Relaxed structures from a DFT study of SiF4 adsorbed on hydroxylated monoclinic HfO2(-111), with 2.3 terminal OH and 2.3 bridging OH per nm²

They can include metastable forms and reference structures, such as a clean host or a free molecule. Learned potentials proposed many of the starting structures, and made any amorphous part.

A slab (F4H12Hf36O78Si), relaxed in r2SCAN+rVV10 with the first 45 atoms held:
131
Lattice="11.8704 0 0 -4.9449 11.0328 0 0 0 28" pbc="T T F"
H 5.751 0.775 5.004
H 0.148 4.439 5
H 6.411 8.122 5.001
O 6.536 0.742 5.556
O 0.933 4.409 5.553
O 7.196 8.091 5.554
H 7.313 2.317 5.789
H 1.708 5.995 5.787
H -3.897 9.674 5.787
O 7.827 3.063 6.194
O 2.221 6.74 6.193
O -3.384 10.418 6.194
O 10.59 0.437 6.717
O 4.985 4.115 6.717
O -0.62 7.793 6.717
O 4.18 0.523 6.891
O -1.425 4.201 6.891
O 4.84 7.878 6.891
O 1.743 1.992 7.309
Hf 9.5 2.307 7.263
O 8.008 5.67 7.308
Hf 3.895 5.984 7.263
O 2.403 9.348 7.307
Hf -1.71 9.662 7.263
Hf 6.26 0.164 7.485
O 8.253 0.694 7.528
Hf 3.756 2.563 7.468
Hf 0.655 3.841 7.484
O 2.648 4.372 7.528
Hf -1.849 6.241 7.467
Hf 6.92 7.519 7.484
O -2.957 8.05 7.527
Hf 4.416 9.918 7.467
Hf 0.508 0.409 7.787
Hf 6.774 4.087 7.787
Hf 1.168 7.764 7.787
O 5.817 2.115 8.188
O 0.213 5.793 8.187
O 6.478 9.47 8.187
O -0.555 2.245 8.378
O 5.71 5.923 8.378
O 0.104 9.6 8.378
O 8.502 3.201 8.729
O 2.897 6.879 8.728
O -2.708 10.556 8.728
O 3.706 2.794 9.44
O -1.895 6.464 9.435
O 4.364 10.139 9.422
O 6.613 0.149 9.784
O 1.029 3.846 9.796
O 7.277 7.496 9.79
O 0.205 0.308 9.943
O 6.468 3.988 9.947
O 0.869 7.647 9.948
Hf 5.486 1.984 10.309
Hf -0.114 5.655 10.286
Hf 6.156 9.33 10.284
Hf -0.26 2.298 10.539
O -1.392 4.094 10.54
Hf 0.39 9.636 10.546
O 4.218 0.408 10.574
Hf 5.996 5.967 10.582
O 4.876 7.766 10.566
O 9.65 1.683 10.731
O 4.021 5.362 10.72
O -1.577 9.02 10.691
Hf -2.7 10.842 10.745
Hf 8.508 3.503 10.751
Hf 2.92 7.183 10.751
Hf 8.358 0.127 10.966
Hf 2.784 3.784 11.012
Hf -2.855 7.472 10.999
O 1.785 1.804 11.344
O 2.435 9.151 11.348
O 8.032 5.479 11.357
O 7.235 1.964 11.492
O -3.983 9.297 11.488
O 1.629 5.633 11.553
O 5.16 10.273 11.829
O 4.535 2.958 11.887
O -1.068 6.604 11.872
O -0.191 2.761 12.544
O 6 6.318 12.611
O 0.397 9.936 12.568
O 8.833 3.527 12.909
O 3.264 7.218 12.949
O -2.358 10.837 12.859
O 8.04 0.033 13.054
O -3.171 7.374 13.104
O 2.477 3.69 13.151
Hf 1.508 1.685 13.457
Hf 7.732 5.381 13.494
Hf 2.148 9.072 13.491
O 0.197 0.179 13.615
Hf 2.001 5.662 13.721
O 5.623 1.369 13.803
Hf 7.602 1.944 13.816
Hf -1.112 6.893 13.823
Hf -3.571 9.37 13.8
Hf 5.155 10.633 13.767
Hf 4.508 3.119 13.91
O 0.914 7.478 13.899
Hf -1.249 3.487 14.033
O 6.522 3.771 13.986
O 0.081 5.106 14.016
O 6.323 8.848 13.957
Hf -0.604 10.78 14.072
Hf 5.05 7.295 14.16
O 9.701 1.605 14.409
O -1.511 8.857 14.402
O 3.265 1.535 14.487
O -2.327 5.324 14.544
O 4.146 5.259 14.489
O 3.928 9.12 14.518
O 0.399 2.585 15.097
O 6.811 6.434 15.059
O 1.104 10.045 15.103
H 1.618 10.79 15.511
O 7.358 1.314 15.727
O -3.513 10.135 15.655
H 0.278 1.932 15.796
O 2.228 5.522 15.818
H 6.581 5.888 15.837
F 3.769 3.497 16.032
F 4.305 6.939 16.158
H 8.121 1.292 16.308
Si 3.937 5.19 16.268
H -2.956 9.73 16.325
H 1.595 5.513 16.539
F 5.534 4.927 16.638
F 3.487 5.236 17.819

A slab (F4H12Hf36O78Si), relaxed in r2SCAN+rVV10 with the first 45 atoms held:
131
Lattice="11.8704 0 0 -4.9449 11.0328 0 0 0 28" pbc="T T F"
H 5.751 0.775 5.004
H 0.148 4.439 5
H 6.411 8.122 5.001
O 6.536 0.742 5.556
O 0.933 4.409 5.553
O 7.196 8.091 5.554
H 7.313 2.317 5.789
H 1.708 5.995 5.787
H -3.897 9.674 5.787
O 7.827 3.063 6.194
O 2.221 6.74 6.193
O -3.384 10.418 6.194
O 10.59 0.437 6.717
O 4.985 4.115 6.717
O -0.62 7.793 6.717
O 4.18 0.523 6.891
O -1.425 4.201 6.891
O 4.84 7.878 6.891
O 1.743 1.992 7.309
Hf 9.5 2.307 7.263
O 8.008 5.67 7.308
Hf 3.895 5.984 7.263
O 2.403 9.348 7.307
Hf -1.71 9.662 7.263
Hf 6.26 0.164 7.485
O 8.253 0.694 7.528
Hf 3.756 2.563 7.468
Hf 0.655 3.841 7.484
O 2.648 4.372 7.528
Hf -1.849 6.241 7.467
Hf 6.92 7.519 7.484
O -2.957 8.05 7.527
Hf 4.416 9.918 7.467
Hf 0.508 0.409 7.787
Hf 6.774 4.087 7.787
Hf 1.168 7.764 7.787
O 5.817 2.115 8.188
O 0.213 5.793 8.187
O 6.478 9.47 8.187
O -0.555 2.245 8.378
O 5.71 5.923 8.378
O 0.104 9.6 8.378
O 8.502 3.201 8.729
O 2.897 6.879 8.728
O -2.708 10.556 8.728
O 3.707 2.793 9.441
O -1.895 6.463 9.435
O 4.363 10.137 9.423
O 6.614 0.151 9.784
O 1.029 3.845 9.799
O 7.276 7.494 9.787
O 0.205 0.309 9.943
O 6.467 3.987 9.948
O 0.87 7.648 9.947
Hf 5.488 1.982 10.309
Hf -0.115 5.656 10.285
Hf 6.157 9.332 10.285
Hf -0.261 2.296 10.541
O -1.39 4.094 10.547
Hf 0.391 9.637 10.545
O 4.219 0.409 10.576
Hf 5.996 5.966 10.582
O 4.878 7.766 10.57
O 9.647 1.686 10.722
O 4.019 5.361 10.72
Hf 2.922 7.186 10.748
O -1.574 9.02 10.69
Hf -2.699 10.839 10.747
Hf 8.509 3.504 10.752
Hf 8.36 0.129 10.967
Hf 2.783 3.781 11.012
Hf -2.856 7.474 10.997
O 1.784 1.801 11.348
O 2.438 9.152 11.345
O 8.032 5.482 11.354
O 7.235 1.965 11.494
O -3.98 9.295 11.478
O 1.629 5.637 11.553
O 5.166 10.286 11.831
O 4.535 2.955 11.89
O -1.067 6.607 11.869
O -0.209 2.731 12.552
O 5.996 6.303 12.611
O 0.404 9.943 12.565
O 8.829 3.537 12.907
O 3.268 7.222 12.945
O -2.358 10.828 12.867
O 8.04 0.033 13.054
O -3.171 7.37 13.105
O 2.474 3.692 13.15
Hf 1.5 1.675 13.463
Hf 7.732 5.377 13.491
Hf 2.154 9.078 13.49
O 0.205 0.167 13.641
Hf 2.002 5.672 13.706
O 5.621 1.373 13.809
Hf 7.605 1.947 13.812
Hf -1.11 6.896 13.819
Hf -3.571 9.357 13.813
Hf 5.16 10.637 13.773
Hf 4.504 3.119 13.907
O 0.918 7.484 13.893
O 6.317 8.835 13.919
Hf -1.245 3.491 14.044
O 6.517 3.771 13.987
O 0.08 5.117 14.016
Hf -0.599 10.779 14.069
Hf 5.052 7.295 14.155
O 9.703 1.613 14.389
O -1.495 8.857 14.395
O 3.258 1.536 14.495
O -2.325 5.322 14.546
O 4.125 5.254 14.491
O 3.931 9.121 14.522
O 0.421 2.596 15.093
O 6.804 6.426 15.061
O 1.109 10.044 15.102
H 1.625 10.79 15.51
O 7.372 1.312 15.722
H 0.973 3.048 15.741
O -3.556 9.98 15.697
O 2.205 5.568 15.821
H 6.576 5.879 15.837
F 3.674 3.517 16.039
F 4.317 6.939 16.158
H 8.141 1.288 16.298
Si 3.916 5.201 16.267
H -2.986 9.584 16.36
F 5.504 4.885 16.621
H 1.63 5.809 16.552
F 3.472 5.277 17.819

A slab (F4H12Hf36O78Si), relaxed in r2SCAN+rVV10 with the first 45 atoms held:
131
Lattice="11.8704 0 0 -4.9449 11.0328 0 0 0 28" pbc="T T F"
H 5.751 0.775 5.004
H 0.148 4.439 5
H 6.411 8.122 5.001
O 6.536 0.742 5.556
O 0.933 4.409 5.553
O 7.196 8.091 5.554
H 7.313 2.317 5.789
H 1.708 5.995 5.787
H -3.897 9.674 5.787
O 7.827 3.063 6.194
O 2.221 6.74 6.193
O -3.384 10.418 6.194
O 10.59 0.437 6.717
O 4.985 4.115 6.717
O -0.62 7.793 6.717
O 4.18 0.523 6.891
O -1.425 4.201 6.891
O 4.84 7.878 6.891
O 1.743 1.992 7.309
Hf 9.5 2.307 7.263
O 8.008 5.67 7.308
Hf 3.895 5.984 7.263
O 2.403 9.348 7.307
Hf -1.71 9.662 7.263
Hf 6.26 0.164 7.485
O 8.253 0.694 7.528
Hf 3.756 2.563 7.468
Hf 0.655 3.841 7.484
O 2.648 4.372 7.528
Hf -1.849 6.241 7.467
Hf 6.92 7.519 7.484
O -2.957 8.05 7.527
Hf 4.416 9.918 7.467
Hf 0.508 0.409 7.787
Hf 6.774 4.087 7.787
Hf 1.168 7.764 7.787
O 5.817 2.115 8.188
O 0.213 5.793 8.187
O 6.478 9.47 8.187
O -0.555 2.245 8.378
O 5.71 5.923 8.378
O 0.104 9.6 8.378
O 8.502 3.201 8.729
O 2.897 6.879 8.728
O -2.708 10.556 8.728
O 3.702 2.779 9.443
O -1.893 6.457 9.429
O 4.361 10.13 9.427
O 6.614 0.154 9.778
O 1.025 3.844 9.803
O 7.269 7.499 9.791
O 0.206 0.307 9.934
O 6.462 3.98 9.946
O 0.868 7.646 9.953
Hf 5.489 1.981 10.301
Hf -0.112 5.653 10.29
Hf 6.153 9.336 10.289
Hf -0.268 2.289 10.535
Hf 0.4 9.637 10.546
O 4.221 0.41 10.584
O -1.39 4.091 10.556
Hf 5.983 5.96 10.584
O 4.882 7.77 10.596
O 9.635 1.689 10.691
Hf 8.506 3.5 10.749
O 4.005 5.357 10.694
O -1.567 9.022 10.706
Hf -2.693 10.846 10.746
Hf 2.917 7.183 10.762
Hf 8.36 0.13 10.972
Hf 2.771 3.784 11.016
Hf -2.853 7.469 10.972
O 8.021 5.48 11.344
O 2.441 9.161 11.342
O 1.769 1.79 11.351
O 7.231 1.954 11.499
O -3.973 9.311 11.482
O 1.621 5.632 11.573
O 5.206 10.362 11.828
O 4.544 2.967 11.889
O -1.094 6.576 11.858
O -0.235 2.67 12.558
O 5.936 6.207 12.624
O 0.419 9.976 12.559
O 8.824 3.513 12.9
O 3.268 7.233 12.922
O -2.382 10.865 12.903
O 8.043 0.012 13.064
O 2.445 3.68 13.116
O -3.168 7.366 13.06
Hf 1.489 1.679 13.481
Hf 7.723 5.358 13.48
Hf 2.16 9.06 13.495
Hf 1.954 5.683 13.741
O 0.843 7.505 13.722
O 6.269 8.78 13.736
O 5.611 1.387 13.802
Hf 7.604 1.935 13.814
Hf -1.142 6.912 13.802
Hf -3.604 9.297 13.788
Hf 5.164 10.61 13.784
O 0.249 0.113 13.905
Hf 4.513 3.148 13.882
Hf -1.261 3.473 14.047
O 6.513 3.765 13.991
Hf -0.586 10.804 14.046
O 0.041 5.132 14.056
Hf 5.042 7.252 14.163
O 9.691 1.601 14.397
O -1.531 8.918 14.404
O 4.007 5.239 14.454
O -2.348 5.325 14.529
O 3.252 1.612 14.564
O 3.956 9.103 14.551
O 6.862 6.444 15.003
O 0.386 2.586 15.088
O 1.095 10.032 15.092
H 1.032 3.179 15.517
F 2.549 6.794 15.549
H 7.333 7.139 15.516
H 1.615 10.767 15.514
O 7.356 1.292 15.719
O -3.888 8.82 15.734
O 2.094 4.512 15.787
Si 3.606 5.356 16.173
H 8.121 1.265 16.299
F 4.757 6.622 16.273
H -3.129 8.838 16.322
F 4.53 3.988 16.378
H 1.452 4.825 16.436
F 3.18 5.574 17.707

A slab (F4H12Hf36O78Si), relaxed in r2SCAN+rVV10 with the first 45 atoms held:
131
Lattice="11.8704 0 0 -4.9449 11.0328 0 0 0 28" pbc="T T F"
H 5.751 0.775 5.004
H 0.148 4.439 5
H 6.411 8.122 5.001
O 6.536 0.742 5.556
O 0.933 4.409 5.553
O 7.196 8.091 5.554
H 7.313 2.317 5.789
H 1.708 5.995 5.787
H -3.897 9.674 5.787
O 7.827 3.063 6.194
O 2.221 6.74 6.193
O -3.384 10.418 6.194
O 10.59 0.437 6.717
O 4.985 4.115 6.717
O -0.62 7.793 6.717
O 4.18 0.523 6.891
O -1.425 4.201 6.891
O 4.84 7.878 6.891
O 1.743 1.992 7.309
Hf 9.5 2.307 7.263
O 8.008 5.67 7.308
Hf 3.895 5.984 7.263
O 2.403 9.348 7.307
Hf -1.71 9.662 7.263
Hf 6.26 0.164 7.485
O 8.253 0.694 7.528
Hf 3.756 2.563 7.468
Hf 0.655 3.841 7.484
O 2.648 4.372 7.528
Hf -1.849 6.241 7.467
Hf 6.92 7.519 7.484
O -2.957 8.05 7.527
Hf 4.416 9.918 7.467
Hf 0.508 0.409 7.787
Hf 6.774 4.087 7.787
Hf 1.168 7.764 7.787
O 5.817 2.115 8.188
O 0.213 5.793 8.187
O 6.478 9.47 8.187
O -0.555 2.245 8.378
O 5.71 5.923 8.378
O 0.104 9.6 8.378
O 8.502 3.201 8.729
O 2.897 6.879 8.728
O -2.708 10.556 8.728
O 3.706 2.785 9.426
O -1.901 6.463 9.432
O 4.376 10.147 9.438
O 6.628 0.139 9.798
O 1.009 3.833 9.77
O 7.281 7.532 9.799
O 6.466 3.986 9.944
O 0.863 7.659 9.942
O 0.208 0.293 9.95
Hf 5.501 1.981 10.291
Hf -0.111 5.655 10.29
Hf 6.139 9.343 10.312
Hf -0.266 2.286 10.541
O 4.869 7.764 10.537
Hf 0.394 9.637 10.549
O 4.223 0.415 10.565
O -1.393 4.096 10.564
Hf 5.994 5.984 10.565
O 9.644 1.669 10.725
Hf 8.509 3.499 10.747
O 4.04 5.36 10.725
O -1.593 9.045 10.692
Hf -2.689 10.872 10.739
Hf 2.911 7.169 10.765
Hf 8.382 0.1 11.007
Hf 2.753 3.803 10.972
Hf -2.843 7.47 10.979
O 1.777 1.815 11.327
O 8.018 5.489 11.332
O 2.434 9.142 11.361
O 7.244 1.95 11.49
O 1.622 5.624 11.493
O -3.968 9.308 11.568
O 4.521 2.967 11.834
O -1.066 6.668 11.854
O 5.188 10.223 11.908
O -0.238 2.669 12.543
O 6.037 6.446 12.607
O 0.383 9.922 12.576
O 8.83 3.55 12.894
O 3.207 7.158 12.935
O -2.321 10.93 12.886
O 8.035 0.017 13.095
O 2.44 3.686 13.074
O -3.167 7.373 13.097
Hf 1.477 1.725 13.473
Hf 7.749 5.372 13.478
Hf 2.155 9.032 13.488
O 0.218 0.141 13.603
Hf -3.494 9.36 13.693
O 5.602 1.407 13.751
Hf 7.592 1.959 13.769
Hf 4.487 3.214 13.792
O 6.488 3.769 13.806
O -0.004 5.11 13.766
Hf 1.986 5.62 13.81
Hf -1.108 6.903 13.818
Hf 5.148 10.682 13.905
Hf -1.248 3.514 14.025
O 0.898 7.476 13.998
Hf -0.56 10.858 14.066
Hf 5.009 7.09 14.208
O 9.674 1.624 14.362
O 4.065 5.248 14.427
O 6.52 8.772 14.435
O -1.579 8.954 14.403
O 3.981 8.999 14.387
O 3.265 1.677 14.564
O -2.341 5.353 14.556
O 0.419 2.7 15.07
O 6.649 6.057 15.07
O 1.125 10.078 15.092
H 0.938 3.421 15.511
H 1.635 10.823 15.5
O 7.33 1.41 15.705
O 1.711 5.019 15.729
H 7.181 6.579 15.742
F -3.79 10.096 15.743
F 5.664 10.423 15.978
Si 6.709 9.034 16.213
H 8.097 1.374 16.282
H 2.474 4.998 16.313
O 7.89 7.775 16.311
F 5.365 7.956 16.353
H 8.345 7.791 17.157
F 6.791 9.404 17.778

A slab (H12Hf36O78), relaxed in r2SCAN+rVV10 with the first 45 atoms held:
126
Lattice="11.8704 0 0 -4.9449 11.0328 0 0 0 28" pbc="T T F"
H 5.751 0.775 5.004
H 0.148 4.439 5
H 6.411 8.122 5.001
O 6.536 0.742 5.556
O 0.933 4.409 5.553
O 7.196 8.091 5.554
H 7.313 2.317 5.789
H 1.708 5.995 5.787
H -3.897 9.674 5.787
O 7.827 3.063 6.194
O 2.221 6.74 6.193
O -3.384 10.418 6.194
O 10.59 0.437 6.717
O 4.985 4.115 6.717
O -0.62 7.793 6.717
O 4.18 0.523 6.891
O -1.425 4.201 6.891
O 4.84 7.878 6.891
O 1.743 1.992 7.309
Hf 9.5 2.307 7.263
O 8.008 5.67 7.308
Hf 3.895 5.984 7.263
O 2.403 9.348 7.307
Hf -1.71 9.662 7.263
Hf 6.26 0.164 7.485
O 8.253 0.694 7.528
Hf 3.756 2.563 7.468
Hf 0.655 3.841 7.484
O 2.648 4.372 7.528
Hf -1.849 6.241 7.467
Hf 6.92 7.519 7.484
O -2.957 8.05 7.527
Hf 4.416 9.918 7.467
Hf 0.508 0.409 7.787
Hf 6.774 4.087 7.787
Hf 1.168 7.764 7.787
O 5.817 2.115 8.188
O 0.213 5.793 8.187
O 6.478 9.47 8.187
O -0.555 2.245 8.378
O 5.71 5.923 8.378
O 0.104 9.6 8.378
O 8.502 3.201 8.729
O 2.897 6.879 8.728
O -2.708 10.556 8.728
O 3.7 2.785 9.431
O -1.893 6.472 9.446
O 4.375 10.152 9.423
O 6.615 0.159 9.774
O 1.023 3.856 9.798
O 7.29 7.498 9.807
O 0.201 0.3 9.945
O 6.474 3.993 9.947
O 0.858 7.647 9.95
Hf 5.496 1.978 10.279
Hf -0.114 5.662 10.297
Hf 6.162 9.326 10.287
Hf -0.261 2.295 10.545
O -1.392 4.092 10.534
O 4.877 7.766 10.523
Hf 0.385 9.643 10.546
O 4.216 0.409 10.566
Hf 5.984 5.973 10.597
O 9.656 1.682 10.748
O 4.014 5.364 10.707
Hf 2.914 7.195 10.737
O -1.579 9.016 10.72
Hf 8.512 3.507 10.757
Hf -2.7 10.843 10.751
Hf 8.362 0.125 10.964
Hf 2.758 3.8 11.001
Hf -2.857 7.464 11.027
O 1.771 1.794 11.334
O 2.419 9.18 11.315
O 8.025 5.476 11.382
O 7.239 1.966 11.49
O -3.978 9.3 11.521
O 1.635 5.648 11.576
O 4.539 2.966 11.826
O 5.157 10.239 11.841
O -1.083 6.564 11.903
O -0.192 2.775 12.556
O 6.01 6.347 12.625
O 0.393 9.958 12.569
O 3.285 7.278 12.837
O 8.841 3.542 12.922
O -2.35 10.887 12.894
O 8.055 0.027 13.055
O 2.406 3.652 13.101
O -3.188 7.363 13.147
Hf 1.525 1.7 13.47
Hf 7.729 5.392 13.507
Hf 2.152 9.085 13.458
O 0.193 0.161 13.622
O 5.642 1.357 13.769
Hf 7.62 1.942 13.807
Hf 4.521 3.16 13.777
Hf 2.102 5.704 13.755
O 0.917 7.496 13.818
Hf -3.606 9.364 13.817
Hf 5.165 10.591 13.779
Hf -1.077 6.894 13.851
O 6.542 3.763 14.011
Hf -1.22 3.497 14.06
O 6.301 8.78 14.059
Hf -0.597 10.813 14.074
O 0.166 5.116 14.194
O 4.125 5.122 14.175
Hf 4.897 7.178 14.193
O 9.711 1.603 14.419
O -1.508 8.859 14.397
O 3.906 9.116 14.547
O 3.293 1.645 14.559
O -2.321 5.327 14.556
O 0.394 2.538 15.126
O 1.102 10.034 15.111
O 6.608 6.277 15.182
O 3.039 6.748 15.45
H 1.624 10.782 15.501
O 7.36 1.336 15.737
H 0.2 1.811 15.729
O -3.47 10.176 15.664
H 6.405 5.568 15.802
H 2.602 7.502 15.863
H 8.165 1.281 16.259
H -2.875 9.76 16.292
